Relaxed structures: CaFeGe2

In CaFeGe2, every Ge atom was replaced by Si or Sn. Each began in the structure of CaFeGe2, and the atoms and the lattice relaxed within its symmetry.

CaFeGe2 (Cmcm), spin-polarized, unstable to distortion according to a learned potential, relaxed in PBEsol (VASP):
{"group": "Cmcm", "cell": {"a": 4.306, "b": 16.437, "c": 4.15}, "sites": [["Ca", "4c", 0, 0.1055, 0.75], ["Fe", "4c", 0, 0.3148, 0.75], ["Ge", "4c", 0, 0.2478, 0.25], ["Ge", "4c", 0, 0.4536, 0.75]]}

CaFeSn2 (Cmcm), spin-polarized, unstable to distortion according to a learned potential, relaxed in PBEsol (VASP):
{"group": "Cmcm", "cell": {"a": 4.687, "b": 16.86, "c": 4.73}, "sites": [["Ca", "4c", 0, 0.1042, 0.25], ["Fe", "4c", 0, 0.3034, 0.25], ["Sn", "4c", 0, 0.2526, 0.75], ["Sn", "4c", 0, 0.4491, 0.25]]}

CaFeSi2 (Cmcm), held on the lattice of CaFeGe2, spin-polarized, relaxed in r2SCAN (VASP):
{"group": "Cmcm", "cell": {"a": 4.378, "b": 17.23, "c": 4.107}, "sites": [["Ca", "4c", 0, 0.1044, 0.75], ["Fe", "4c", 0, 0.3185, 0.75], ["Si", "4c", 0, 0.2477, 0.25], ["Si", "4c", 0, 0.4584, 0.75]]}

CaFeSi2 (Cmcm), held on the lattice of CaFeGe2, spin-polarized, relaxed in PBEsol (VASP):
{"group": "Cmcm", "cell": {"a": 4.305, "b": 16.435, "c": 4.152}, "sites": [["Ca", "4c", 0, 0.1059, 0.75], ["Fe", "4c", 0, 0.3144, 0.75], ["Si", "4c", 0, 0.2493, 0.25], ["Si", "4c", 0, 0.4541, 0.75]]}
